Relaxed structures: Fm-3m Cu(111) on P212121 As2O5(101)

16 cells of Cu(111) on 1 of As2O5(101), with [1-21] along [010]; the film is strained by −2.8% and −3.0% in the plane and +1.8% along its normal. The learned potential PET-MAD placed the film on the substrate, for up to three pairs of terminations. DFT then relaxed up to 6 Å on each side of the interface, with the rest of the substrate held and the rest of the film rigid, and the same atoms of each slab alone.

The interface (40 As, 96 Cu and 100 O atoms), relaxed in r2SCAN+rVV10:
236
Lattice="8.477 0 0 0 9.8183 0 0 0 46.08" pbc="T T F"
As 1.404 9.415 6.909
O 1.813 1.319 7.225
O 5.272 8.39 7.249
O 7.635 3.137 7.331
O 4.232 0.938 7.996
O 2.526 8.623 8.043
O 8.443 9.268 7.992
O 1.896 3.56 8.248
As 2.942 2.106 8.343
O 6.393 6.059 8.314
As 4.225 9.027 8.275
O 4.34 3.249 8.373
O 4.961 5.98 8.424
As 0.158 3.443 8.538
O 0.06 4.979 9.328
As 4.604 4.565 9.429
O 0.106 2.148 9.723
As 8.228 8.951 9.653
O 6.617 9.401 9.892
O 2.72 1.589 9.957
As 7.144 5.91 10.01
O 8.396 7.29 9.976
O 4.175 8.697 9.969
O 6.1 4.337 10.161
O 3.306 4.872 10.436
O 0.942 9.674 10.594
O 5.849 6.895 10.762
As 1.25 1.683 11.021
As 5.539 8.612 11.182
O 5.129 0.58 11.604
O 1.542 3.382 11.558
O 7.606 5.354 11.676
O 4.192 2.954 11.999
O 8.257 1.602 12.09
As 2.944 4.275 12.222
O 2.308 0.93 12.328
O 1.901 5.788 12.281
O 6.918 8.707 12.341
O 4.268 8.068 12.395
As 3.958 1.348 12.526
O 4.421 5.242 12.764
As 0.28 5.743 12.802
As 4.519 6.768 13.479
O 0.182 7.269 13.517
As 8.197 1.344 13.755
O 2.683 3.81 13.939
O 0.039 4.415 13.852
O 6.565 1.788 13.994
O 6.151 6.72 13.981
As 7.186 8.237 14.063
O 4.056 1.098 14.193
O 8.438 9.553 14.278
O 3.315 7.101 14.606
O 0.924 2.098 14.657
O 5.794 9.145 14.733
As 1.291 3.865 15.066
As 5.529 1.015 15.301
O 1.555 5.554 15.634
O 5.162 2.783 15.711
O 7.553 7.598 15.761
O 4.2 5.146 16.09
O 8.294 3.783 16.174
As 2.948 6.462 16.305
O 6.922 1.07 16.429
O 2.326 3.093 16.374
O 1.912 7.979 16.387
O 4.277 0.465 16.516
As 3.958 3.537 16.613
O 4.421 7.43 16.85
As 0.28 7.931 16.888
As 4.519 8.956 17.566
O 0.182 9.457 17.603
As 8.197 3.532 17.841
O 0.039 6.603 17.938
O 2.683 5.998 18.025
As 7.186 0.607 18.149
O 6.565 3.976 18.08
O 6.151 8.909 18.067
O 4.056 3.286 18.279
O 8.438 1.923 18.364
O 0.924 4.286 18.743
O 3.315 9.289 18.692
O 5.794 1.515 18.82
As 1.291 6.053 19.152
As 5.529 3.203 19.388
O 1.555 7.742 19.72
O 5.162 4.971 19.797
O 7.553 9.787 19.847
O 4.2 7.334 20.176
O 8.294 5.971 20.261
As 2.948 8.65 20.391
O 1.912 0.348 20.473
O 6.922 3.259 20.515
O 2.326 5.281 20.46
O 4.277 2.653 20.602
As 3.958 5.725 20.699
O 4.421 9.618 20.937
As 0.28 0.301 20.974
As 4.519 1.326 21.652
O 0.182 1.827 21.689
As 8.136 5.709 21.913
O 0.003 8.74 21.925
O 2.657 8.056 22.051
O 6.157 1.267 22.159
O 6.504 6.098 22.177
As 7.194 2.777 22.253
O 8.421 4.116 22.435
O 4.025 5.419 22.365
O 3.384 1.775 22.786
O 5.78 3.643 22.935
O 0.759 6.509 22.892
As 1.248 8.272 23.137
O 1.617 0.153 23.46
As 5.473 5.296 23.503
O 5.114 7.072 23.93
O 7.607 2.209 24.019
O 4.206 9.517 24.009
O 8.313 8.454 24.305
As 2.905 1.003 24.416
O 1.916 2.526 24.503
O 2.236 7.503 24.464
As 3.858 7.968 24.547
O 6.861 5.395 24.631
O 4.248 4.745 24.755
O 4.383 1.914 25.105
As 0.343 2.652 25.123
O 0.436 4.31 25.476
As 4.405 3.424 25.848
O 2.475 0.324 25.918
As 8.163 8.222 25.945
O 6.465 8.578 25.925
As 7.436 5.052 26.291
O 3.901 7.898 26.267
O 8.456 6.637 26.465
O 0.049 1.854 26.58
O 5.907 3.427 26.64
O 5.699 6.126 26.987
O 3.228 3.619 27.059
As 5.411 7.813 27.132
O 0.358 9.088 27.232
Cu 1.698 0.997 27.562
Cu 7.912 2.124 28.573
Cu 3.546 2.183 28.741
Cu 5.75 3.374 28.71
Cu 1.454 3.36 28.836
Cu 7.836 4.617 28.835
Cu 3.542 4.676 28.785
Cu 5.686 0.985 28.89
Cu 1.431 5.876 28.919
Cu 1.423 8.364 28.876
Cu 3.47 9.636 28.895
Cu 7.775 9.559 28.925
Cu 5.667 5.838 28.985
Cu 3.505 7.147 29.024
Cu 7.786 7.075 29.051
Cu 5.624 8.424 29.21
Cu 6.428 2.225 30.843
Cu 4.292 3.423 30.832
Cu 0.048 1.003 30.853
Cu 4.27 0.982 30.913
Cu 2.169 2.178 30.864
Cu 0.045 3.41 30.871
Cu 2.157 4.632 30.917
Cu 6.386 4.638 30.934
Cu 2.107 9.575 30.933
Cu 0.01 5.849 31.003
Cu 4.241 5.867 30.973
Cu 2.087 7.124 30.98
Cu 8.471 8.352 31.005
Cu 6.357 7.092 31.08
Cu 4.207 8.357 31.102
Cu 6.41 9.611 31.064
Cu 2.796 0.979 33.022
Cu 0.687 2.208 33.002
Cu 4.926 2.213 32.996
Cu 2.806 3.423 33.008
Cu 7.04 3.431 33.02
Cu 0.679 4.642 33.043
Cu 4.909 4.647 33.041
Cu 2.778 5.882 33.036
Cu 0.66 9.587 33.038
Cu 7.042 1.008 33.056
Cu 7.025 5.866 33.085
Cu 0.653 7.107 33.07
Cu 4.891 7.1 33.097
Cu 2.763 8.345 33.085
Cu 7.021 8.343 33.106
Cu 4.91 9.59 33.084
Cu 1.36 0.979 35.154
Cu 5.599 0.979 35.154
Cu 3.479 2.207 35.154
Cu 7.718 2.207 35.154
Cu 1.36 3.434 35.154
Cu 5.599 3.434 35.154
Cu 3.479 4.661 35.154
Cu 7.718 4.661 35.154
Cu 1.36 5.888 35.154
Cu 5.599 5.888 35.154
Cu 3.479 7.116 35.154
Cu 7.718 7.116 35.154
Cu 1.36 8.343 35.154
Cu 5.599 8.343 35.154
Cu 3.479 9.57 35.154
Cu 7.718 9.57 35.154
Cu 4.186 0.973 37.217
Cu 8.425 0.973 37.217
Cu 2.067 2.2 37.217
Cu 6.305 2.2 37.217
Cu 4.186 3.428 37.217
Cu 8.425 3.428 37.217
Cu 2.067 4.655 37.217
Cu 6.305 4.655 37.217
Cu 4.186 5.882 37.217
Cu 8.425 5.882 37.217
Cu 2.067 7.109 37.217
Cu 6.305 7.109 37.217
Cu 4.186 8.337 37.217
Cu 8.425 8.337 37.217
Cu 2.067 9.564 37.217
Cu 6.305 9.564 37.217
Cu 2.77 0.973 39.287
Cu 7.009 0.973 39.287
Cu 0.651 2.2 39.287
Cu 4.889 2.2 39.287
Cu 2.77 3.427 39.287
Cu 7.009 3.427 39.287
Cu 0.651 4.655 39.287
Cu 4.889 4.655 39.287
Cu 2.77 5.882 39.287
Cu 7.009 5.882 39.287
Cu 0.651 7.109 39.287
Cu 4.889 7.109 39.287
Cu 2.77 8.336 39.287
Cu 7.009 8.336 39.287
Cu 0.651 9.564 39.287
Cu 4.889 9.564 39.287

The slab of P212121 As2O5(101) alone (40 As and 100 O atoms), relaxed in r2SCAN+rVV10:
140
Lattice="8.477 0 0 0 9.8183 0 0 0 34.56" pbc="T T F"
As 1.404 9.415 6.962
O 1.813 1.319 7.278
O 5.272 8.39 7.302
O 7.635 3.137 7.384
O 4.232 0.938 8.049
O 8.443 9.268 8.045
O 2.526 8.623 8.096
O 1.896 3.56 8.301
As 4.225 9.027 8.329
As 2.942 2.106 8.396
O 4.34 3.249 8.426
O 6.393 6.059 8.367
O 4.961 5.98 8.477
As 0.158 3.443 8.591
O 0.06 4.979 9.381
As 4.604 4.565 9.482
As 8.228 8.951 9.706
O 0.106 2.148 9.776
O 6.617 9.401 9.946
O 2.72 1.589 10.01
O 8.396 7.29 10.029
O 4.175 8.697 10.022
As 7.144 5.91 10.063
O 6.1 4.337 10.214
O 3.306 4.872 10.489
O 0.942 9.674 10.647
O 5.849 6.895 10.816
As 1.25 1.683 11.074
As 5.539 8.612 11.235
O 1.542 3.382 11.611
O 5.129 0.58 11.657
O 7.606 5.354 11.729
O 8.257 1.602 12.143
O 4.192 2.954 12.052
As 2.944 4.275 12.275
O 1.901 5.788 12.334
O 2.308 0.93 12.381
O 4.268 8.068 12.448
O 6.918 8.707 12.394
As 3.958 1.348 12.579
O 4.421 5.242 12.817
As 0.28 5.743 12.855
As 4.519 6.768 13.532
O 0.182 7.269 13.57
As 8.197 1.344 13.808
O 0.039 4.415 13.905
O 6.565 1.788 14.047
O 2.683 3.81 13.992
O 6.151 6.72 14.034
As 7.186 8.237 14.116
O 4.056 1.098 14.246
O 8.438 9.553 14.331
O 0.924 2.098 14.71
O 3.315 7.101 14.659
O 5.794 9.145 14.787
As 1.291 3.865 15.119
As 5.529 1.015 15.355
O 1.555 5.554 15.687
O 5.162 2.783 15.764
O 7.553 7.598 15.814
O 4.2 5.146 16.143
O 8.294 3.783 16.228
O 2.326 3.093 16.427
As 2.948 6.462 16.358
O 1.912 7.979 16.44
O 6.922 1.07 16.482
O 4.277 0.465 16.569
As 3.958 3.537 16.666
O 4.421 7.43 16.904
As 0.28 7.931 16.941
As 4.519 8.956 17.619
O 0.182 9.457 17.656
As 8.197 3.532 17.894
O 0.039 6.603 17.991
O 6.565 3.976 18.133
O 2.683 5.998 18.078
O 6.151 8.909 18.12
As 7.186 0.607 18.202
O 4.056 3.286 18.332
O 8.438 1.923 18.417
O 3.315 9.289 18.746
O 0.924 4.286 18.796
O 5.794 1.515 18.873
As 1.291 6.053 19.205
As 5.529 3.203 19.441
O 1.555 7.742 19.773
O 5.162 4.971 19.85
O 7.553 9.787 19.901
O 4.2 7.334 20.229
O 8.294 5.971 20.314
As 2.948 8.65 20.444
O 1.912 0.348 20.526
O 2.326 5.281 20.513
O 6.922 3.259 20.568
O 4.277 2.653 20.655
As 3.958 5.725 20.752
As 0.28 0.301 21.027
O 4.421 9.618 20.99
As 4.519 1.326 21.705
O 0.182 1.827 21.742
As 8.171 5.74 21.974
O 0.023 8.817 22.103
O 6.145 1.284 22.224
O 6.524 6.149 22.168
O 2.664 8.167 22.156
As 7.183 2.799 22.285
O 4.017 5.47 22.416
O 8.416 4.129 22.497
O 3.352 1.715 22.815
O 5.78 3.695 22.937
O 0.873 6.493 22.895
As 1.282 8.271 23.319
As 5.482 5.382 23.485
O 1.609 0.166 23.725
O 5.176 7.204 23.914
O 7.555 2.197 24.057
O 1.867 2.734 24.329
As 2.905 1.151 24.478
O 6.963 5.465 24.527
O 8.393 8.185 24.525
O 4.155 9.595 24.511
O 2.371 7.478 24.592
O 4.332 4.92 24.781
As 3.981 7.94 24.84
O 4.309 2.078 25.148
As 0.378 2.497 25.07
As 4.387 3.61 25.946
O 0.726 1.079 26.08
O 0.084 3.797 26.138
As 7.173 4.958 26.145
O 2.166 0.993 26.172
O 6.126 3.505 26.241
As 8.469 7.854 26.221
O 8.47 6.124 26.496
O 4.201 7.652 26.504
O 6.781 8.286 26.498
O 3.382 3.893 27.157
O 1.076 8.48 27.214
O 6.044 5.747 27.25
As 5.638 7.463 27.582

The strained slab of Fm-3m Cu(111) alone (96 Cu atoms), relaxed in r2SCAN+rVV10:
96
Lattice="8.477 0 0 0 9.8183 0 0 0 24" pbc="T T F"
Cu 1.503 1.001 6.755
Cu 5.742 1 6.755
Cu 3.622 2.228 6.755
Cu 7.861 2.228 6.755
Cu 1.503 3.455 6.755
Cu 5.742 3.455 6.755
Cu 3.622 4.683 6.755
Cu 7.861 4.683 6.755
Cu 1.503 5.91 6.755
Cu 5.742 5.91 6.755
Cu 3.622 7.137 6.755
Cu 7.861 7.137 6.755
Cu 1.503 8.364 6.755
Cu 5.742 8.364 6.755
Cu 3.622 9.592 6.755
Cu 7.861 9.592 6.755
Cu 0.07 1.001 8.84
Cu 4.309 1.001 8.84
Cu 2.189 2.229 8.84
Cu 6.428 2.228 8.84
Cu 0.07 3.456 8.84
Cu 4.309 3.456 8.84
Cu 2.189 4.683 8.84
Cu 6.428 4.683 8.841
Cu 0.07 5.91 8.84
Cu 4.309 5.911 8.841
Cu 2.189 7.138 8.84
Cu 6.428 7.138 8.84
Cu 0.07 8.365 8.841
Cu 4.309 8.365 8.84
Cu 2.189 9.592 8.84
Cu 6.428 9.592 8.841
Cu 2.854 1.002 10.933
Cu 7.093 1.002 10.933
Cu 0.735 2.229 10.933
Cu 4.974 2.229 10.933
Cu 2.854 3.457 10.933
Cu 7.093 3.457 10.933
Cu 0.735 4.684 10.933
Cu 4.974 4.684 10.934
Cu 2.854 5.911 10.933
Cu 7.093 5.911 10.933
Cu 0.735 7.138 10.933
Cu 4.974 7.139 10.933
Cu 2.854 8.366 10.933
Cu 7.093 8.366 10.933
Cu 0.735 9.593 10.933
Cu 4.974 9.593 10.933
Cu 1.438 1.003 13.034
Cu 5.676 1.003 13.034
Cu 3.557 2.23 13.034
Cu 7.795 2.23 13.034
Cu 1.438 3.457 13.034
Cu 5.676 3.457 13.034
Cu 3.557 4.684 13.034
Cu 7.795 4.684 13.034
Cu 1.438 5.912 13.034
Cu 5.676 5.912 13.034
Cu 3.557 7.139 13.034
Cu 7.795 7.139 13.034
Cu 1.438 8.366 13.034
Cu 5.676 8.366 13.034
Cu 3.557 9.594 13.034
Cu 7.795 9.594 13.034
Cu 0.025 0.996 15.098
Cu 4.263 0.996 15.098
Cu 2.144 2.224 15.098
Cu 6.383 2.224 15.098
Cu 0.025 3.451 15.098
Cu 4.263 3.451 15.098
Cu 2.144 4.678 15.098
Cu 6.383 4.678 15.098
Cu 0.025 5.905 15.098
Cu 4.263 5.905 15.098
Cu 2.144 7.133 15.098
Cu 6.383 7.133 15.098
Cu 0.025 8.36 15.098
Cu 4.263 8.36 15.098
Cu 2.144 9.587 15.098
Cu 6.383 9.587 15.098
Cu 2.848 0.996 17.168
Cu 7.086 0.996 17.168
Cu 0.728 2.223 17.168
Cu 4.967 2.223 17.168
Cu 2.848 3.451 17.168
Cu 7.086 3.451 17.168
Cu 0.728 4.678 17.168
Cu 4.967 4.678 17.168
Cu 2.848 5.905 17.168
Cu 7.086 5.905 17.168
Cu 0.728 7.132 17.168
Cu 4.967 7.132 17.168
Cu 2.848 8.36 17.168
Cu 7.086 8.36 17.168
Cu 0.728 9.587 17.168
Cu 4.967 9.587 17.168
